Relaxed structures: FrRb2Ag3P2

In FrRb2Ag3P2, every P atom was replaced by As or Bi. Each began in the structure of FrRb2Ag3P2, and the atoms and the lattice relaxed within its symmetry.

FrRb2Ag3P2 (R-3m), relaxed in r2SCAN (our DFT code):
{"group": "R-3m", "cell": {"a": 6.208, "c": 21.462}, "sites": [["Ag", "9d", 0, 0.5, 0.5], ["Fr", "3a", 0, 0, 0], ["P", "6c", 0, 0, 0.2447], ["Rb", "6c", 0, 0, 0.4078]]}

FrRb2Ag3P2 (R-3m), relaxed in rVV10 (VASP):
{"group": "R-3m", "cell": {"a": 6.236, "c": 21.372}, "sites": [["Ag", "9d", 0, 0.5, 0.5], ["Fr", "3a", 0, 0, 0], ["P", "6c", 0, 0, 0.247], ["Rb", "6c", 0, 0, 0.4078]]}

FrRb2Ag3P2 (R-3m), relaxed in rMS-RPBEl (VASP):
{"group": "R-3m", "cell": {"a": 6.374, "c": 21.628}, "sites": [["Ag", "9d", 0, 0.5, 0.5], ["Fr", "3a", 0, 0, 0], ["P", "6c", 0, 0, 0.2414], ["Rb", "6c", 0, 0, 0.4081]]}

FrRb2Ag3P2 (R-3m), relaxed in LAK (VASP):
{"group": "R-3m", "cell": {"a": 6.293, "c": 21.758}, "sites": [["Ag", "9d", 0, 0.5, 0.5], ["Fr", "3a", 0, 0, 0], ["P", "6c", 0, 0, 0.2459], ["Rb", "6c", 0, 0, 0.4058]]}

FrRb2Ag3As2 (R-3m), relaxed in rMS-RPBEl (VASP):
{"group": "R-3m", "cell": {"a": 6.467, "c": 22.198}, "sites": [["Ag", "9d", 0, 0.5, 0.5], ["As", "6c", 0, 0, 0.2442], ["Fr", "3a", 0, 0, 0], ["Rb", "6c", 0, 0, 0.4103]]}

FrRb2Ag3As2 (R-3m), relaxed in LAK (VASP):
{"group": "R-3m", "cell": {"a": 6.391, "c": 22.337}, "sites": [["Ag", "9d", 0, 0.5, 0.5], ["As", "6c", 0, 0, 0.2489], ["Fr", "3a", 0, 0, 0], ["Rb", "6c", 0, 0, 0.4082]]}

FrRb2Ag3Bi2 (R-3m), relaxed in r2SCAN (our DFT code):
{"group": "R-3m", "cell": {"a": 6.553, "c": 23.589}, "sites": [["Ag", "9d", 0, 0.5, 0.5], ["Bi", "6c", 0, 0, 0.2537], ["Fr", "3a", 0, 0, 0], ["Rb", "6c", 0, 0, 0.4159]]}

FrRb2Ag3Bi2 (R-3m), relaxed in rVV10 (VASP):
{"group": "R-3m", "cell": {"a": 6.55, "c": 23.592}, "sites": [["Ag", "9d", 0, 0.5, 0.5], ["Bi", "6c", 0, 0, 0.2571], ["Fr", "3a", 0, 0, 0], ["Rb", "6c", 0, 0, 0.4171]]}

FrRb2Ag3Bi2 (R-3m), relaxed in rMS-RPBEl (VASP):
{"group": "R-3m", "cell": {"a": 6.769, "c": 23.8}, "sites": [["Ag", "9d", 0, 0.5, 0.5], ["Bi", "6c", 0, 0, 0.25], ["Fr", "3a", 0, 0, 0], ["Rb", "6c", 0, 0, 0.4158]]}

FrRb2Ag3Bi2 (R-3m), relaxed in LAK (VASP):
{"group": "R-3m", "cell": {"a": 6.7, "c": 24.113}, "sites": [["Ag", "9d", 0, 0.5, 0.5], ["Bi", "6c", 0, 0, 0.2553], ["Fr", "3a", 0, 0, 0], ["Rb", "6c", 0, 0, 0.4157]]}

FrRb2Ag3As2 (R-3m), held on the lattice of FrRb2Ag3P2, relaxed in r2SCAN (our DFT code):
{"group": "R-3m", "cell": {"a": 6.209, "c": 21.463}, "sites": [["Ag", "9d", 0, 0.5, 0.5], ["As", "6c", 0, 0, 0.2503], ["Fr", "3a", 0, 0, 0], ["Rb", "6c", 0, 0, 0.4103]]}

FrRb2Ag3As2 (R-3m), held on the lattice of FrRb2Ag3P2, relaxed in PBEsol (our DFT code):
{"group": "R-3m", "cell": {"a": 6.117, "c": 21.166}, "sites": [["Ag", "9d", 0, 0.5, 0.5], ["As", "6c", 0, 0, 0.2512], ["Fr", "3a", 0, 0, 0], ["Rb", "6c", 0, 0, 0.4101]]}

FrRb2Ag3As2 (R-3m), held on the lattice of FrRb2Ag3P2, relaxed in rMS-RPBEl (VASP):
{"group": "R-3m", "cell": {"a": 6.382, "c": 21.627}, "sites": [["Ag", "9d", 0, 0.5, 0.5], ["As", "6c", 0, 0, 0.2467], ["Fr", "3a", 0, 0, 0], ["Rb", "6c", 0, 0, 0.4103]]}

FrRb2Ag3As2 (R-3m), held on the lattice of FrRb2Ag3P2, relaxed in LAK (VASP):
{"group": "R-3m", "cell": {"a": 6.293, "c": 21.773}, "sites": [["Ag", "9d", 0, 0.5, 0.5], ["As", "6c", 0, 0, 0.2512], ["Fr", "3a", 0, 0, 0], ["Rb", "6c", 0, 0, 0.4091]]}

FrRb2Ag3As2 (R-3m), held on the lattice of FrRb2Ag3P2, relaxed in HSE06 (our DFT code):
{"group": "R-3m", "cell": {"a": 6.291, "c": 21.421}, "sites": [["Ag", "9d", 0, 0.5, 0.5], ["As", "6c", 0, 0, 0.2494], ["Fr", "3a", 0, 0, 0], ["Rb", "6c", 0, 0, 0.4093]]}
